Relaxed structures from a DFT study of these cases:
- MoCl5 adsorbed on a full inhibitor layer of ethanethiol (bound by EtSH → C2H5S* + ½ H2; 5.9 per nm²) on bare Mo(110)
- the reaction MoCl5 → MoCl4* + Cl* at a full inhibitor layer of ethanethiol (bound by EtSH → C2H5S* + ½ H2; 5.9 per nm²) on bare Mo(110)
- the reaction [C2H5S]* + MoCl5 → Cl* + [C2H5S]MoCl4 at a full inhibitor layer of ethanethiol (bound by EtSH → C2H5S* + ½ H2; 5.9 per nm²) on bare Mo(110)
- MoCl5 adsorbed on a full inhibitor layer of ethanethiol (bound by EtSH → C2H5S* + ½ H2; 5.9 per nm²), less one molecule per cell, on bare Mo(110)
- the reaction MoCl5 → MoCl4* + Cl* at a full inhibitor layer of ethanethiol (bound by EtSH → C2H5S* + ½ H2; 5.9 per nm²), less one molecule per cell, on bare Mo(110)

They can include metastable forms and reference structures, such as a clean host or a free molecule. Learned potentials proposed many of the starting structures, and made any amorphous part.

A slab (C18Cl5H45Mo89S9, net moment 2 μB), relaxed in r2SCAN+rVV10 with the first 44 atoms held:
166
Lattice="12.9631 0 0 -6.1003 11.8623 0 0 0 30" pbc="T T F"
Mo 6.482 0 6
Mo 9.15 0.539 6
Mo 11.819 1.078 6
Mo 1.525 1.618 6
Mo 4.194 2.157 6
Mo 6.863 2.696 6
Mo 9.532 3.235 6
Mo -0.762 3.774 6
Mo 1.906 4.314 6
Mo 4.575 4.853 6
Mo 7.244 5.392 6
Mo -3.05 5.931 6
Mo -0.381 6.47 6
Mo 2.288 7.01 6
Mo 4.957 7.549 6
Mo 7.625 8.088 6
Mo -2.669 8.627 6
Mo 0 9.166 6
Mo 2.669 9.706 6
Mo 5.338 10.245 6
Mo -4.957 10.784 6
Mo -2.288 11.323 6
Mo 0 0 8.223
Mo 2.669 0.539 8.223
Mo 5.338 1.078 8.223
Mo 8.007 1.618 8.223
Mo 10.676 2.157 8.223
Mo 0.381 2.696 8.223
Mo 3.05 3.235 8.223
Mo 5.719 3.774 8.223
Mo 8.388 4.314 8.223
Mo -1.906 4.853 8.223
Mo 0.763 5.392 8.223
Mo 3.431 5.931 8.223
Mo 6.1 6.47 8.223
Mo 8.769 7.01 8.223
Mo -1.525 7.549 8.223
Mo 1.144 8.088 8.223
Mo 3.813 8.627 8.223
Mo 6.482 9.166 8.223
Mo -3.813 9.706 8.223
Mo -1.144 10.245 8.223
Mo 1.525 10.784 8.223
Mo 4.194 11.323 8.223
Mo 9.134 0.544 10.436
Mo 11.844 1.047 10.417
Mo 1.524 1.617 10.439
Mo 4.182 2.168 10.435
Mo 9.521 3.22 10.442
Mo -0.786 3.79 10.422
Mo 7.219 5.402 10.439
Mo 7.641 8.077 10.424
Mo 2.687 9.693 10.426
Mo -2.259 11.304 10.423
Mo 6.491 0.008 10.451
Mo 6.894 2.692 10.461
Mo 1.943 4.314 10.465
Mo 4.567 4.843 10.454
Mo 9.908 5.929 10.523
Mo -0.386 6.454 10.451
Mo 2.273 7.027 10.459
Mo 4.931 7.543 10.484
Mo -2.668 8.646 10.452
Mo -0.02 9.158 10.495
Mo 5.353 10.248 10.457
Mo -4.962 10.784 10.458
Mo 2.696 0.514 12.538
Mo 10.683 2.124 12.529
Mo 0.334 2.699 12.546
Mo 5.306 1.105 12.568
Mo 5.65 3.766 12.578
Mo 0.694 5.385 12.556
Mo 6.103 6.528 12.605
Mo 8.755 7.042 12.618
Mo 1.189 8.115 12.623
Mo 6.501 9.186 12.605
Mo -3.809 9.696 12.606
Mo 1.552 10.781 12.571
Mo 4.198 11.324 12.582
Mo 2.951 3.172 12.746
Mo -1.971 4.775 12.7
Mo 3.832 8.665 12.668
Mo -1.097 10.274 12.713
Mo 0.03 0.02 12.751
Mo 7.981 1.614 12.761
Mo 8.277 4.376 12.754
Mo 3.425 5.942 12.801
Mo -1.52 7.564 12.783
S 1.495 1.561 14.328
S 9.404 2.965 14.335
S 6.626 0.132 14.373
S 4.254 4.354 14.417
S -0.702 5.955 14.39
S 5.605 10.525 14.408
S 7.606 5.97 14.499
S 2.714 7.536 14.52
S -2.301 9.101 14.502
H 1.412 4.709 15.729
H 2.75 10.888 15.823
H 9.524 5.942 15.905
H 3.598 0.386 15.956
H 11.459 1.774 15.993
C 8.545 6.403 16.045
H 4.583 7.352 15.971
H 8.669 7.484 16.003
H -0.465 8.909 15.987
H 7.813 9.503 15.989
H 6.269 3.148 16.116
C 3.625 7.855 16.117
H 3.801 8.93 16.124
C -1.448 9.357 16.143
C 7.068 0.161 16.192
H 9.991 0.823 16.181
C 1.8 1.542 16.154
C 9.679 2.952 16.161
C 4.485 4.338 16.246
C -0.325 5.889 16.191
H -1.333 10.436 16.221
C 6.012 10.647 16.229
H 0.038 3.768 16.331
H -3.935 11.284 16.302
H 7.533 1.132 16.352
H 4.799 2.209 16.383
H 2.282 2.494 16.366
H 10.201 3.878 16.401
C 0.579 4.71 16.439
H 0.167 6.836 16.418
H 1.393 9.917 16.372
H 6.469 11.626 16.371
C 2.665 0.365 16.527
C 10.495 1.733 16.508
H 4.993 5.275 16.477
H 6.43 8.552 16.523
C 1.896 10.875 16.505
H 8.694 2.969 16.632
C 5.311 3.136 16.642
C 6.927 9.518 16.629
H 0.835 1.53 16.664
H 3.499 4.343 16.711
H 6.134 0.127 16.754
H -1.258 5.824 16.75
H 5.064 10.636 16.769
H 7.686 4.877 17.323
C 7.851 5.955 17.311
H 2.675 6.325 17.335
C 2.882 7.394 17.349
H -2.294 7.707 17.268
C -2.176 8.787 17.338
H 6.886 6.449 17.433
H 0.977 4.781 17.453
H 1.934 7.918 17.474
H -3.161 9.239 17.46
H 2.256 10.943 17.535
H 2.881 0.405 17.598
H 10.684 1.686 17.581
H 5.485 3.145 17.721
H 7.239 9.644 17.67
H 8.467 6.206 18.179
H 3.48 7.596 18.241
H -1.601 8.994 18.244
Cl -1.652 4.062 18.958
Cl 2.518 3.125 19.06
Cl -0.099 1.157 19.221
Mo 0.378 3.441 19.872
Cl 0.882 5.757 20.1
Cl 0.227 3.022 22.053

A slab (C18Cl5H45Mo89S9, net moment 2 μB), relaxed in r2SCAN+rVV10 with the first 44 atoms held:
166
Lattice="12.9631 0 0 -6.1003 11.8623 0 0 0 30" pbc="T T F"
Mo 6.482 0 6
Mo 9.15 0.539 6
Mo 11.819 1.078 6
Mo 1.525 1.618 6
Mo 4.194 2.157 6
Mo 6.863 2.696 6
Mo 9.532 3.235 6
Mo -0.762 3.774 6
Mo 1.906 4.314 6
Mo 4.575 4.853 6
Mo 7.244 5.392 6
Mo -3.05 5.931 6
Mo -0.381 6.47 6
Mo 2.288 7.01 6
Mo 4.957 7.549 6
Mo 7.625 8.088 6
Mo -2.669 8.627 6
Mo 0 9.166 6
Mo 2.669 9.706 6
Mo 5.338 10.245 6
Mo -4.957 10.784 6
Mo -2.288 11.323 6
Mo 0 0 8.223
Mo 2.669 0.539 8.223
Mo 5.338 1.078 8.223
Mo 8.007 1.618 8.223
Mo 10.676 2.157 8.223
Mo 0.381 2.696 8.223
Mo 3.05 3.235 8.223
Mo 5.719 3.774 8.223
Mo 8.388 4.314 8.223
Mo -1.906 4.853 8.223
Mo 0.763 5.392 8.223
Mo 3.431 5.931 8.223
Mo 6.1 6.47 8.223
Mo 8.769 7.01 8.223
Mo -1.525 7.549 8.223
Mo 1.144 8.088 8.223
Mo 3.813 8.627 8.223
Mo 6.482 9.166 8.223
Mo -3.813 9.706 8.223
Mo -1.144 10.245 8.223
Mo 1.525 10.784 8.223
Mo 4.194 11.323 8.223
Mo 6.489 0.005 10.447
Mo 9.136 0.545 10.435
Mo 11.842 1.051 10.42
Mo 1.521 1.616 10.44
Mo 4.181 2.167 10.432
Mo 9.521 3.218 10.445
Mo -0.785 3.786 10.418
Mo 7.221 5.405 10.44
Mo -0.383 6.454 10.446
Mo 7.641 8.078 10.42
Mo 2.689 9.692 10.423
Mo -2.261 11.304 10.422
Mo 6.895 2.694 10.464
Mo 1.944 4.313 10.465
Mo 4.568 4.841 10.452
Mo 9.907 5.93 10.517
Mo 2.275 7.027 10.458
Mo 4.933 7.542 10.486
Mo -2.669 8.646 10.451
Mo -0.021 9.155 10.494
Mo 5.351 10.251 10.457
Mo -4.963 10.785 10.455
Mo 2.689 0.516 12.536
Mo 10.672 2.141 12.547
Mo 5.297 1.099 12.565
Mo 0.323 2.703 12.551
Mo 5.652 3.763 12.574
Mo 0.702 5.388 12.556
Mo 6.116 6.522 12.605
Mo 8.761 7.038 12.617
Mo 1.195 8.114 12.618
Mo 6.507 9.184 12.601
Mo -3.811 9.699 12.602
Mo 1.552 10.773 12.565
Mo 4.196 11.328 12.576
Mo 2.954 3.172 12.747
Mo -1.958 4.796 12.67
Mo 3.841 8.662 12.676
Mo -1.096 10.274 12.721
Mo 0.025 0.019 12.752
Mo 7.959 1.589 12.762
Mo 8.309 4.359 12.769
Mo 3.433 5.941 12.802
Mo -1.52 7.568 12.782
S 1.49 1.56 14.327
S 6.595 0.095 14.366
S 9.338 2.886 14.359
S 4.26 4.35 14.415
S -0.704 5.953 14.384
S 5.594 10.513 14.403
S 7.617 5.958 14.497
S 2.714 7.532 14.52
S -2.315 9.092 14.501
H 1.39 4.681 15.729
H 2.719 10.857 15.814
H 9.518 5.913 15.924
H 3.581 0.368 15.958
H 11.417 1.732 15.992
H 4.567 7.33 15.986
H 8.67 7.459 16.02
H -0.491 8.892 15.998
H 7.796 9.479 15.981
H 6.256 3.124 16.11
C 8.54 6.379 16.055
C 3.609 7.834 16.129
H 3.787 8.909 16.148
C -1.474 9.34 16.149
C 7.036 0.125 16.185
H 9.963 0.774 16.245
C 1.788 1.532 16.155
C 9.633 2.899 16.179
C 4.479 4.324 16.245
C -0.342 5.866 16.188
H -1.36 10.419 16.23
C 5.997 10.625 16.226
H 7.499 1.099 16.341
H 0.001 3.741 16.293
H -3.958 11.272 16.294
H 4.781 2.192 16.374
H 2.274 2.481 16.373
H 10.151 3.835 16.394
C 0.549 4.675 16.428
H 0.156 6.806 16.429
H 1.367 9.883 16.371
H 6.454 11.603 16.371
C 2.646 0.349 16.525
C 10.468 1.695 16.535
H 4.991 5.257 16.483
H 6.413 8.53 16.519
C 1.867 10.843 16.499
C 5.298 3.116 16.637
C 6.912 9.495 16.623
H 6.102 0.092 16.749
H 0.82 1.522 16.66
H 8.658 2.916 16.669
H 3.491 4.331 16.706
H -1.281 5.804 16.738
H 5.049 10.613 16.763
H 7.655 4.852 17.313
C 7.832 5.927 17.312
H 2.634 6.295 17.316
C 2.856 7.36 17.349
H -2.305 7.686 17.282
C -2.207 8.769 17.341
H 0.935 4.724 17.448
H 6.872 6.432 17.431
H -3.201 9.206 17.447
H 1.915 7.896 17.48
H 2.231 10.915 17.528
H 2.858 0.384 17.597
H 10.685 1.676 17.604
H 5.473 3.12 17.716
H 7.226 9.622 17.663
H 8.444 6.165 18.186
H 3.453 7.538 18.247
H -1.645 8.996 18.25
Cl -1.657 4.042 18.964
Cl 2.515 3.117 19.062
Cl -0.096 1.143 19.237
Mo 0.375 3.43 19.874
Cl 0.876 5.748 20.089
Cl 0.231 3.028 22.059

A slab (C18H45Mo88S9), relaxed in r2SCAN+rVV10 with the first 44 atoms held:
160
Lattice="12.9631 0 0 -6.1003 11.8623 0 0 0 25" pbc="T T F"
Mo 6.482 0 6
Mo 9.15 0.539 6
Mo 11.819 1.078 6
Mo 1.525 1.618 6
Mo 4.194 2.157 6
Mo 6.863 2.696 6
Mo 9.532 3.235 6
Mo -0.762 3.774 6
Mo 1.906 4.314 6
Mo 4.575 4.853 6
Mo 7.244 5.392 6
Mo -3.05 5.931 6
Mo -0.381 6.47 6
Mo 2.288 7.01 6
Mo 4.957 7.549 6
Mo 7.625 8.088 6
Mo -2.669 8.627 6
Mo 0 9.166 6
Mo 2.669 9.706 6
Mo 5.338 10.245 6
Mo -4.957 10.784 6
Mo -2.288 11.323 6
Mo 0 0 8.223
Mo 2.669 0.539 8.223
Mo 5.338 1.078 8.223
Mo 8.007 1.618 8.223
Mo 10.676 2.157 8.223
Mo 0.381 2.696 8.223
Mo 3.05 3.235 8.223
Mo 5.719 3.774 8.223
Mo 8.388 4.314 8.223
Mo -1.906 4.853 8.223
Mo 0.763 5.392 8.223
Mo 3.431 5.931 8.223
Mo 6.1 6.47 8.223
Mo 8.769 7.01 8.223
Mo -1.525 7.549 8.223
Mo 1.144 8.088 8.223
Mo 3.813 8.627 8.223
Mo 6.482 9.166 8.223
Mo -3.813 9.706 8.223
Mo -1.144 10.245 8.223
Mo 1.525 10.784 8.223
Mo 4.194 11.323 8.223
Mo 9.14 0.539 10.443
Mo 11.838 1.056 10.427
Mo 1.528 1.621 10.447
Mo 6.884 2.681 10.437
Mo 9.525 3.244 10.448
Mo -0.782 3.796 10.441
Mo 7.22 5.424 10.438
Mo 9.903 5.927 10.448
Mo -0.383 6.444 10.445
Mo 2.273 7.021 10.438
Mo 7.624 8.073 10.449
Mo -0.016 9.168 10.445
Mo 2.68 9.701 10.435
Mo -4.966 10.782 10.449
Mo -2.271 11.304 10.428
Mo 6.492 0.011 10.465
Mo 4.188 2.159 10.452
Mo 1.933 4.321 10.494
Mo 4.572 4.846 10.461
Mo 4.922 7.543 10.479
Mo -2.67 8.612 10.464
Mo 5.349 10.249 10.466
Mo 0.346 2.68 12.548
Mo 2.697 0.505 12.57
Mo 5.341 1.058 12.597
Mo 10.678 2.118 12.557
Mo 5.722 3.771 12.565
Mo 8.388 4.305 12.567
Mo -1.553 7.53 12.609
Mo 1.129 8.084 12.581
Mo 3.806 8.624 12.625
Mo 6.472 9.171 12.614
Mo -3.811 9.693 12.594
Mo -1.14 10.241 12.635
Mo 1.533 10.784 12.599
Mo 4.202 11.322 12.607
Mo 0.027 0.013 12.719
Mo 8.006 1.618 12.741
Mo 2.999 3.174 12.75
Mo -1.873 4.836 12.719
Mo 0.725 5.41 12.651
Mo 3.437 5.937 12.748
Mo 6.165 6.484 12.684
Mo 8.741 7.004 12.683
S 1.574 1.678 14.349
S 6.792 0.251 14.449
S 9.418 3.112 14.352
S 4.328 4.432 14.391
S -2.329 8.982 14.425
S 2.534 7.503 14.474
S 5.655 10.599 14.45
S -0.435 4.848 14.748
S 7.514 6.403 14.758
H -0.085 7.083 15.603
H 8.114 8.55 15.696
H 3.114 9.464 15.701
H 6.383 8.247 15.825
C -0.682 6.237 15.949
H -1.736 6.517 15.893
C 3.232 8.406 15.947
H -1.559 10.723 15.865
H 12.31 0.437 16.02
H 8.568 0.551 15.989
C 7.367 7.802 15.969
H 4.297 8.172 15.966
H -0.566 9.265 16.011
C -1.59 9.643 16.005
C 7.492 0.671 16.13
H 3.839 1.157 16.054
C 6.232 11.214 16.122
C 1.849 1.965 16.172
H 2.096 3.024 16.244
C 9.602 3.469 16.172
H 9.908 4.516 16.2
C 4.436 4.804 16.202
H 4.75 5.849 16.244
H 7.269 10.882 16.206
H 7.265 1.727 16.276
H 11.583 2.668 16.323
H 6.417 4.027 16.407
H 2.627 0.008 16.613
H 8.606 3.387 16.607
H 3.424 4.72 16.603
C 2.943 1.051 16.672
H 10.309 1.504 16.727
H 0.892 1.796 16.669
C 10.614 2.548 16.812
H 5.149 2.842 16.764
C 5.438 3.889 16.869
H 1.048 10.615 17.062
H 4.323 11.006 17.12
C 2.529 8.026 17.231
H 1.454 8.209 17.159
C -2.368 9.245 17.24
H -3.398 9.603 17.193
C -0.284 5.785 17.341
C 5.373 10.743 17.276
C 0.863 11.673 17.255
H 0.756 5.453 17.358
C 7.56 7.28 17.379
H -2.397 8.161 17.362
H 5.433 9.662 17.41
H -0.21 11.812 17.396
H 8.528 6.784 17.485
H 2.672 6.971 17.47
H 6.788 6.552 17.641
H 3.199 1.277 17.712
H -0.904 4.95 17.676
H 10.726 2.783 17.875
H 5.518 4.12 17.936
H -0.391 6.6 18.064
H 7.518 8.097 18.108
H 2.918 8.621 18.064
H -1.903 9.675 18.133
H 7.463 0.076 18.192
H 5.701 11.218 18.205

A slab (C18H45Mo88S9), relaxed in r2SCAN+rVV10 with the first 44 atoms held:
160
Lattice="12.9631 0 0 -6.1003 11.8623 0 0 0 25" pbc="T T F"
Mo 6.482 0 6
Mo 9.15 0.539 6
Mo 11.819 1.078 6
Mo 1.525 1.618 6
Mo 4.194 2.157 6
Mo 6.863 2.696 6
Mo 9.532 3.235 6
Mo -0.762 3.774 6
Mo 1.906 4.314 6
Mo 4.575 4.853 6
Mo 7.244 5.392 6
Mo -3.05 5.931 6
Mo -0.381 6.47 6
Mo 2.288 7.01 6
Mo 4.957 7.549 6
Mo 7.625 8.088 6
Mo -2.669 8.627 6
Mo 0 9.166 6
Mo 2.669 9.706 6
Mo 5.338 10.245 6
Mo -4.957 10.784 6
Mo -2.288 11.323 6
Mo 0 0 8.223
Mo 2.669 0.539 8.223
Mo 5.338 1.078 8.223
Mo 8.007 1.618 8.223
Mo 10.676 2.157 8.223
Mo 0.381 2.696 8.223
Mo 3.05 3.235 8.223
Mo 5.719 3.774 8.223
Mo 8.388 4.314 8.223
Mo -1.906 4.853 8.223
Mo 0.763 5.392 8.223
Mo 3.431 5.931 8.223
Mo 6.1 6.47 8.223
Mo 8.769 7.01 8.223
Mo -1.525 7.549 8.223
Mo 1.144 8.088 8.223
Mo 3.813 8.627 8.223
Mo 6.482 9.166 8.223
Mo -3.813 9.706 8.223
Mo -1.144 10.245 8.223
Mo 1.525 10.784 8.223
Mo 4.194 11.323 8.223
Mo 6.488 0.006 10.445
Mo 9.138 0.545 10.438
Mo 11.839 1.054 10.424
Mo 1.522 1.618 10.442
Mo 4.181 2.166 10.436
Mo 9.521 3.219 10.447
Mo -0.781 3.785 10.424
Mo 7.222 5.402 10.441
Mo -0.385 6.453 10.446
Mo 7.639 8.078 10.422
Mo 2.687 9.694 10.421
Mo -2.264 11.306 10.423
Mo 6.895 2.693 10.465
Mo 1.942 4.315 10.472
Mo 4.568 4.841 10.453
Mo 9.909 5.934 10.511
Mo 2.275 7.026 10.455
Mo 4.933 7.543 10.481
Mo -2.67 8.645 10.452
Mo -0.024 9.154 10.495
Mo 5.349 10.252 10.456
Mo -4.963 10.784 10.46
Mo 2.683 0.519 12.542
Mo 5.294 1.093 12.566
Mo 10.669 2.148 12.559
Mo 0.319 2.703 12.555
Mo 5.658 3.768 12.573
Mo 0.711 5.393 12.565
Mo 6.114 6.523 12.603
Mo 8.759 7.029 12.612
Mo 1.188 8.119 12.607
Mo 6.502 9.182 12.603
Mo -3.815 9.697 12.601
Mo 1.546 10.776 12.566
Mo 4.189 11.33 12.574
Mo 0.023 0.018 12.745
Mo 2.962 3.171 12.748
Mo -1.953 4.811 12.659
Mo 3.833 8.657 12.659
Mo -1.107 10.271 12.709
Mo 7.952 1.583 12.761
Mo 8.336 4.346 12.764
Mo 3.438 5.941 12.797
Mo -1.519 7.555 12.791
S 1.509 1.584 14.338
S 6.603 0.107 14.371
S 9.327 2.86 14.376
S 4.268 4.353 14.411
S -0.694 5.931 14.404
S 5.589 10.52 14.396
S 7.597 5.936 14.501
S 2.708 7.535 14.516
S -2.299 9.094 14.509
H 3.672 0.418 15.819
H 2.824 10.981 15.769
H 9.53 6.035 15.886
H 8.649 7.56 15.911
H 7.847 9.556 15.922
H 11.423 1.843 16.022
H 6.335 3.226 16.049
H 1.303 4.616 15.979
C 8.542 6.48 16.005
H 4.587 7.354 15.966
H -0.431 8.869 15.967
C 3.631 7.863 16.1
H 3.815 8.937 16.117
C -1.395 9.356 16.124
C 7.103 0.171 16.185
C 1.885 1.546 16.174
C 9.634 3.014 16.198
H -0.165 3.684 16.224
C 4.515 4.34 16.246
C -0.452 5.82 16.239
H -1.236 10.431 16.186
C 6.045 10.68 16.21
H 7.539 1.159 16.324
H 4.923 2.223 16.346
H 10.109 3.988 16.323
H 1.51 9.944 16.295
H -3.812 11.293 16.251
H 6.505 11.662 16.313
H 2.357 2.505 16.386
C 2.791 0.374 16.466
C 0.365 4.585 16.54
H 4.99 5.294 16.481
H 0.066 6.737 16.524
H 6.483 8.591 16.464
C 1.978 10.916 16.46
H 10.024 0.922 16.555
C 5.399 3.168 16.61
C 6.977 9.556 16.584
H 0.931 1.5 16.703
C 10.529 1.882 16.651
H 8.664 3.026 16.7
H 3.533 4.304 16.72
H -1.435 5.804 16.714
H 6.19 0.102 16.78
H 5.111 10.666 16.777
C 7.859 6.081 17.295
H 2.623 6.339 17.261
C 2.872 7.399 17.324
H -2.302 7.758 17.27
C -2.136 8.833 17.334
H 7.735 4.999 17.367
H 6.871 6.538 17.374
H 1.942 7.958 17.444
H -3.107 9.318 17.445
H 3.112 0.374 17.513
H 2.349 10.958 17.49
H 0.585 4.51 17.61
H 7.318 9.649 17.621
H 10.832 2.017 17.694
H 5.621 3.164 17.682
H 8.448 6.415 18.156
H 3.472 7.555 18.226
H -1.556 9.03 18.241

A slab (C18Cl5H45Mo89S9), relaxed in r2SCAN+rVV10 with the first 44 atoms held:
166
Lattice="12.9631 0 0 -6.1003 11.8623 0 0 0 30" pbc="T T F"
Mo 6.482 0 6
Mo 9.15 0.539 6
Mo 11.819 1.078 6
Mo 1.525 1.618 6
Mo 4.194 2.157 6
Mo 6.863 2.696 6
Mo 9.532 3.235 6
Mo -0.762 3.774 6
Mo 1.906 4.314 6
Mo 4.575 4.853 6
Mo 7.244 5.392 6
Mo -3.05 5.931 6
Mo -0.381 6.47 6
Mo 2.288 7.01 6
Mo 4.957 7.549 6
Mo 7.625 8.088 6
Mo -2.669 8.627 6
Mo 0 9.166 6
Mo 2.669 9.706 6
Mo 5.338 10.245 6
Mo -4.957 10.784 6
Mo -2.288 11.323 6
Mo 0 0 8.223
Mo 2.669 0.539 8.223
Mo 5.338 1.078 8.223
Mo 8.007 1.618 8.223
Mo 10.676 2.157 8.223
Mo 0.381 2.696 8.223
Mo 3.05 3.235 8.223
Mo 5.719 3.774 8.223
Mo 8.388 4.314 8.223
Mo -1.906 4.853 8.223
Mo 0.763 5.392 8.223
Mo 3.431 5.931 8.223
Mo 6.1 6.47 8.223
Mo 8.769 7.01 8.223
Mo -1.525 7.549 8.223
Mo 1.144 8.088 8.223
Mo 3.813 8.627 8.223
Mo 6.482 9.166 8.223
Mo -3.813 9.706 8.223
Mo -1.144 10.245 8.223
Mo 1.525 10.784 8.223
Mo 4.194 11.323 8.223
Mo 6.485 0.008 10.42
Mo 9.137 0.532 10.449
Mo 4.175 2.164 10.422
Mo 9.496 3.219 10.413
Mo 4.586 4.853 10.413
Mo 2.26 7.007 10.379
Mo -0.048 9.194 10.408
Mo 2.698 9.703 10.416
Mo -4.966 10.77 10.449
Mo 11.805 1.076 10.458
Mo 1.538 1.635 10.497
Mo 6.904 2.702 10.462
Mo -0.756 3.765 10.469
Mo 1.892 4.296 10.504
Mo 7.238 5.421 10.462
Mo -3.046 5.926 10.455
Mo -0.387 6.446 10.479
Mo 4.962 7.561 10.493
Mo 7.621 8.099 10.48
Mo -2.643 8.663 10.457
Mo 5.33 10.241 10.484
Mo -2.303 11.31 10.461
Mo 5.338 1.092 12.545
Mo 5.717 3.728 12.525
Mo 8.848 7.028 12.489
Mo 1.143 8.113 12.453
Mo 1.536 10.751 12.52
Mo 2.643 0.527 12.631
Mo 10.666 2.104 12.578
Mo -1.977 4.76 12.57
Mo 3.442 5.89 12.582
Mo 3.739 8.52 12.645
Mo 6.86 11.801 12.602
Mo 3.121 3.271 12.688
Mo 6.129 6.374 12.672
Mo -1.073 10.304 12.684
Mo 4.174 11.325 12.7
Mo 7.931 1.596 12.755
Mo 0.359 2.607 12.811
Mo 8.446 4.266 12.81
Mo 0.752 5.433 12.763
Mo -1.468 7.504 12.758
Mo 6.46 9.196 12.781
Mo -3.774 9.757 12.768
S 2.078 2.069 14.435
S 4.611 4.79 14.401
S 7.887 6.04 14.408
S 2.112 7.145 14.371
S 0.4 11.817 14.359
S 11.854 1.428 14.544
S -0.965 5.799 14.458
S -2.115 9.213 14.519
Cl 5.02 8.553 14.745
S 8.625 2.855 14.791
Cl 7.864 9.324 14.864
Mo 5.924 10.885 15.055
Cl 3.551 11.233 15.115
H 1.7 9.132 15.53
H 11.195 3.335 15.702
H 6.435 2.675 15.82
H 7.027 4.313 15.832
H 3.987 6.477 15.934
H -3.496 7.063 15.852
C 1.618 8.115 15.904
H -3.199 10.815 15.89
H 4.53 2.13 16.005
C 7.308 3.284 16.039
H 2.613 3.736 16.02
C 4.729 5.697 16.048
H 5.708 6.161 15.975
H 0.559 7.874 16.01
C -1.222 2.47 16.076
C 2.469 2.664 16.135
C 8.707 6.31 16.06
C -2.314 10.21 16.081
H -1.443 10.854 16.101
C 6.748 0.214 16.217
H 7.613 0.868 16.21
H 9.194 5.35 16.228
H -0.198 2.748 16.3
C -1.056 5.811 16.333
H 1.084 5.452 16.363
Cl 0.793 0.058 16.46
H 5.867 0.778 16.511
H -1.333 6.843 16.55
H -1.893 5.173 16.604
H 3.479 0.863 16.667
C 3.677 1.933 16.655
H 1.593 2.454 16.744
H 10.037 1.513 16.972
C 0.223 5.389 17.032
H 7.231 7.602 17.021
H 0.22 10.071 16.986
H 3.417 8.348 17.098
H 1.92 10.561 17.086
C 0.892 10.911 17.149
C 11.05 1.805 17.241
C 7.817 6.702 17.217
C 2.422 7.904 17.166
H -3.383 8.796 17.31
C -2.474 9.396 17.34
H 5.194 4.084 17.426
H 0.158 4.365 17.392
C 4.561 4.964 17.354
H 2.509 6.854 17.437
Cl 5.515 9.922 17.427
C 7.805 3.132 17.465
H 3.531 4.666 17.544
H 7.145 5.894 17.503
H -1.618 8.745 17.532
H 11.586 0.922 17.584
H 8.71 3.72 17.632
H 8.043 2.101 17.725
H 3.917 2.248 17.673
H 0.414 6.035 17.89
H 1.906 8.402 17.993
H 10.991 2.517 18.072
H 8.45 6.909 18.086
H 7.05 3.483 18.175
H 4.851 5.655 18.152
H -2.569 10.08 18.189
H 0.727 11.266 18.171
